YMoGa (P4/nmm)

YMoGa was built from YTaGe (P4/nmm; itself a constructed crystal) by replacing Ta by Mo, then replacing Ge by Ga.

Method
The geometry is from r2SCAN (our DFT code, 500 eV cutoff) under symmetry constraints. Values from the hybrid HSE06 (our DFT code), PBEsol (our DFT code) and the machine-learned potential SevenNet-l3i5 follow a separate relaxation.

Computing times, on virtual CPUs of a shared Intel Xeon server
Method | k-points | One run
r2SCAN (our DFT code) | 9×9×5 | 88 s on 1 CPU
PBEsol (our DFT code) | 9×9×5 | 71 s on 1 CPU
r2SCAN+rVV10 (our DFT code) | 9×9×5 | 48 s on 1 CPU
HSE06 (our DFT code) | 7×7×4 | 65 s on 6 CPUs
SevenNet-l3i5 | n/a | under 1 s on 1 CPU
One run is the wall time to compute the 6-atom cell from scratch, at fixed geometry with those k-points, plus any analysis of its bands, orbitals and charges, which differs between methods.

r2SCAN tends to overstate a metal's moments. HSE06 tends to make a metal's bands too wide and its moments too large, so a GGA is often nearer to measurement. The density of states is a broadened average over interpolated bands, and can be 20% or more from the value at the Fermi level itself. The spins were started parallel, and another order may lie lower.

Properties
Property | r2SCAN | HSE06 | PBEsol | SevenNet-l3i5
Formation energy (eV/atom) | −0.398 | −0.368 | −0.341 | −0.287
Spin moment per atom (μB) | 0.22 | 0.21 | 0.18 | n/a
Volume per atom (Å³) | 20.23 | 20.15 | 19.66 | 20.68
Bulk modulus (GPa) | n/a | 108 | n/a | 108
Density of states at E_F (states/eV per atom) | 0.39 | 0.35 | 0.70 | n/a
Highest phonon at Γ (cm⁻¹) | 245 | 252 | 243 | 237

It has no band gap in r2SCAN, and the states at the Fermi level are mainly Y d and Mo d. It has none in HSE06 either. Local-orbital LDA in the program CP2K disagrees on the density of states at E_F, giving 1.09 states/eV per atom. The hybrid HISS in our DFT code has no result, as its electronic state failed the program's own checks.

Stability
At 0 K, r2SCAN finds no imaginary vibration at the zone centre.

Structure
Tetragonal, P4/nmm (No. 129, origin choice 1), with a = 3.903 Å, c = 7.967 Å
Ga 2c (0, 1/2, 0.234)
Y 2c (1/2, 0, 0.351)
Mo 2a (0, 0, 0)